Relaxed point defects in La9Pt26B10 (I4/mmm)

Each is one defect in a periodic cell, named by the atoms that it adds and removes. Nearby atoms may have rearranged, and its site needn't be the most stable one. Unless it was free, the lattice is the bulk crystal's, which may come from another functional.

One interstitial C atom (B40CLa36Pt104), relaxed in r2SCAN with the lattice free:
181
Lattice="-8.0625 8.0625 -0.0002 -16.1271 8.0606 -0.0003 -2.0151 2.0152 46.3593" pbc="T T T"
C -8.062 4.032 -0.004
La -10.05 6.02 -0.005
La -6.073 6.021 -0.004
La -18.114 10.106 -0.004
La -14.137 10.107 -0.003
B -16.125 12.095 1.465
B -12.093 8.063 1.578
B -20.157 12.093 1.782
B -24.188 16.125 1.782
Pt -14.091 8.063 2.441
Pt -10.095 8.063 2.441
Pt -12.093 10.061 2.441
Pt -20.156 14.127 2.441
Pt -6.055 4.032 2.51
Pt -8.062 6.039 2.512
Pt -16.125 10.087 2.51
Pt -18.132 12.095 2.511
Pt -12.093 8.063 4.55
Pt -20.157 12.093 4.567
Pt -16.124 12.094 4.557
Pt -24.188 16.125 4.566
La -2.021 2.01 5.16
La -10.084 6.054 5.161
La -14.101 10.071 5.16
La -22.165 14.116 5.16
B -12.093 8.063 6.695
B -20.157 12.094 6.698
B -16.124 12.094 6.689
B -24.188 16.125 6.698
Pt -6.048 4.032 7.652
Pt -8.062 6.045 7.652
Pt -14.11 8.062 7.658
Pt -10.076 8.064 7.658
Pt -16.125 10.081 7.652
Pt -12.092 10.08 7.658
Pt -18.138 12.094 7.652
Pt -20.156 14.109 7.658
Pt -12.093 8.063 9.728
Pt -20.157 12.094 9.723
Pt -16.124 12.094 9.728
Pt -24.188 16.125 9.723
La -10.078 6.048 10.299
La -18.141 10.078 10.299
La -14.109 10.079 10.299
La -22.172 14.109 10.299
B -20.157 12.093 11.85
B -24.188 16.125 11.85
B -12.093 8.063 11.852
B -16.124 12.094 11.853
Pt -6.045 4.032 12.806
Pt -8.061 6.048 12.806
Pt -14.11 8.063 12.807
Pt -10.077 8.064 12.807
Pt -16.125 10.078 12.806
Pt -12.093 10.08 12.807
Pt -18.141 12.094 12.806
Pt -20.156 14.109 12.806
Pt -12.093 8.063 14.883
Pt -20.157 12.094 14.883
Pt -16.124 12.094 14.881
Pt -24.188 16.125 14.883
La -10.077 6.047 15.445
La -18.142 10.078 15.446
La -14.109 10.078 15.445
La -22.172 14.11 15.446
B -12.093 8.063 17.005
B -20.157 12.093 17.005
B -16.125 12.095 17.003
B -24.188 16.125 17.005
Pt -6.046 4.032 17.958
Pt -8.062 6.048 17.958
Pt -14.11 8.063 17.959
Pt -10.077 8.063 17.959
Pt -16.125 10.078 17.958
Pt -12.093 10.079 17.959
Pt -18.14 12.094 17.958
Pt -20.156 14.109 17.958
Pt -12.094 8.064 20.044
Pt -20.157 12.094 20.044
Pt -16.125 12.095 20.044
Pt -24.188 16.125 20.044
La -10.078 6.048 20.53
La -18.141 10.078 20.531
La -14.109 10.079 20.53
La -22.173 14.109 20.531
B -12.093 8.063 22.151
B -20.157 12.094 22.151
B -16.124 12.094 22.15
B -24.189 16.125 22.151
Pt -6.046 4.032 23.176
Pt -8.062 6.048 23.176
Pt -14.109 8.063 23.176
Pt -10.077 8.064 23.176
Pt -16.125 10.078 23.176
Pt -12.093 10.079 23.176
Pt -18.14 12.095 23.176
Pt -20.156 14.11 23.176
B -10.078 6.048 24.201
B -18.141 10.078 24.201
B -14.109 10.079 24.201
B -22.173 14.109 24.2
La -12.094 8.064 25.822
La -20.157 12.094 25.821
La -16.124 12.094 25.821
La -24.188 16.124 25.821
Pt -10.077 6.047 26.308
Pt -18.141 10.078 26.307
Pt -14.109 10.079 26.308
Pt -22.173 14.109 26.307
Pt -6.046 4.033 28.393
Pt -8.062 6.048 28.394
Pt -14.109 8.063 28.393
Pt -10.077 8.064 28.394
Pt -16.125 10.079 28.393
Pt -12.093 10.079 28.393
Pt -18.141 12.094 28.393
Pt -20.156 14.11 28.394
B -10.078 6.048 29.348
B -18.141 10.078 29.346
B -14.109 10.079 29.346
B -22.173 14.109 29.346
La -12.094 8.064 30.907
La -20.157 12.093 30.905
La -16.125 12.095 30.907
La -24.188 16.125 30.905
Pt -10.078 6.048 31.471
Pt -18.141 10.078 31.468
Pt -14.109 10.079 31.469
Pt -22.172 14.109 31.468
Pt -6.046 4.033 33.545
Pt -8.061 6.048 33.545
Pt -14.11 8.063 33.545
Pt -10.077 8.064 33.546
Pt -16.126 10.079 33.545
Pt -12.093 10.08 33.545
Pt -18.141 12.094 33.545
Pt -20.157 14.11 33.545
B -10.078 6.048 34.499
B -18.141 10.078 34.502
B -14.109 10.079 34.5
B -22.173 14.109 34.502
La -12.094 8.064 36.053
La -20.157 12.093 36.052
La -16.125 12.095 36.053
La -24.188 16.125 36.052
Pt -10.078 6.048 36.624
Pt -18.141 10.078 36.628
Pt -14.109 10.079 36.624
Pt -22.173 14.109 36.628
Pt -6.046 4.034 38.694
Pt -8.064 6.048 38.7
Pt -14.11 8.062 38.694
Pt -10.078 8.062 38.7
Pt -16.126 10.079 38.693
Pt -12.092 10.08 38.694
Pt -18.141 12.097 38.699
Pt -20.154 14.11 38.699
B -10.078 6.048 39.662
B -18.141 10.078 39.654
B -14.109 10.079 39.656
B -22.172 14.109 39.654
La -4.037 4.027 41.192
La -12.101 8.071 41.191
La -16.118 12.088 41.191
La -24.182 16.132 41.192
Pt -10.078 6.048 41.795
Pt -18.142 10.078 41.785
Pt -14.11 10.079 41.802
Pt -22.172 14.11 41.785
Pt -8.07 6.047 43.84
Pt -10.078 8.055 43.841
Pt -18.14 12.103 43.84
Pt -20.148 14.11 43.841
Pt -6.047 4.015 43.911
Pt -14.109 8.081 43.911
Pt -16.107 10.079 43.911
Pt -12.111 10.079 43.911
B -18.142 10.078 44.569
B -22.173 14.11 44.569
B -14.109 10.079 44.774
B -10.077 6.047 44.887
